Relaxed structures from a DFT study of rutile TiO2 with 1 Al for Ti and 1 Ta for Ti in 8 formula units; lowest arrangement found, (101) film clamped to the lattice of RuO2

They can include metastable forms, forms that only their symmetry keeps from distorting, and reference structures, such as a clean host or a free molecule. Many lattices were held, and may come from another functional. Learned potentials proposed many of the starting structures, and made any amorphous part.

A crystal, started in the rutile structure (1 Al, 16 O, 1 Ta and 6 Ti atoms), relaxed in PBEsol while clamped as a (101) film:
24
Lattice="4.5995 4.4586 -0.1376 4.6181 -4.4735 -0.1356 -4.893 0.0051 -5.7796" pbc="T T T"
O 2.879 -1.294 -5.987
O 1.152 -3.116 -5.907
Ti -0.362 -0.043 -5.834
Ti 1.974 2.163 -4.591
Ti 2.118 -2.181 -4.51
O 3.503 0.941 -4.539
O 0.636 3.562 -4.472
O 0.642 -0.887 -4.445
O -1.093 0.939 -4.377
Ta 4.464 0.039 -3.092
O 3.008 -1.313 -3
O 1.284 1.346 -2.983
O 3.007 3.16 -3.039
O 1.304 -3.103 -2.94
Ti -0.194 -0.02 -2.921
O 3.657 -3.52 -1.571
O 5.392 -0.914 -1.611
Ti 2.21 2.259 -1.571
Al 2.221 -2.211 -1.541
O 0.8 -0.89 -1.498
O 3.64 0.941 -1.536
O 6.024 1.332 -0.215
O 3.15 -1.315 -0.117
Ti -0.001 0.058 -0.098

A crystal, started in the rutile structure (1 Al, 16 O, 1 Ta and 6 Ti atoms), relaxed in r2SCAN+rVV10 while clamped as a (101) film:
24
Lattice="4.59 4.4562 -0.1432 4.6135 -4.4757 -0.1418 -4.8725 0.0067 -5.7859" pbc="T T T"
O 2.887 -1.3 -5.999
O 1.161 -3.12 -5.926
Ti -0.337 -0.032 -5.845
O 3.507 0.936 -4.553
Ti 1.999 2.178 -4.607
Ti 2.11 -2.195 -4.516
O 0.65 -0.889 -4.455
O 0.643 3.563 -4.478
O -1.086 0.937 -4.389
Ta 4.458 0.028 -3.1
O 3.007 3.158 -3.052
O 3.009 -1.319 -3.004
O 1.284 1.345 -2.996
O 1.309 -3.105 -2.944
Ti -0.177 -0.006 -2.922
O 3.651 -3.524 -1.58
O 5.389 -0.915 -1.621
O 3.637 0.939 -1.55
Ti 2.213 2.261 -1.577
Al 2.222 -2.214 -1.546
O 0.803 -0.894 -1.502
O 6.014 1.333 -0.224
O 3.146 -1.316 -0.129
Ti -0.006 0.048 -0.095

A crystal, started in the rutile structure (1 Al, 16 O, 1 Ta and 6 Ti atoms), relaxed in LDA while clamped as a (101) film:
24
Lattice="4.5607 4.4207 -0.1433 4.5867 -4.4397 -0.1411 -4.8592 0.0039 -5.73" pbc="T T T"
O 2.848 -1.286 -5.946
Ti -0.342 -0.026 -5.787
O -3.444 1.335 -5.728
Ti 1.98 2.166 -4.559
Ti 2.079 -2.188 -4.478
O 3.475 0.934 -4.517
O 0.633 -0.89 -4.41
O 0.619 3.525 -4.446
O -1.085 0.937 -4.341
Ta 4.417 0.022 -3.073
O 2.976 -1.305 -2.979
O 1.273 1.327 -2.964
O 2.973 3.136 -3.033
O 1.298 -3.088 -2.92
Ti -0.179 -0.005 -2.897
O 3.629 -3.492 -1.567
O 5.349 -0.916 -1.602
Ti 2.197 2.245 -1.563
Al 2.203 -2.198 -1.529
O 0.789 -0.894 -1.49
O 3.616 0.94 -1.527
O 5.978 1.312 -0.22
O 3.126 -1.298 -0.123
Ti -0.011 0.045 -0.092
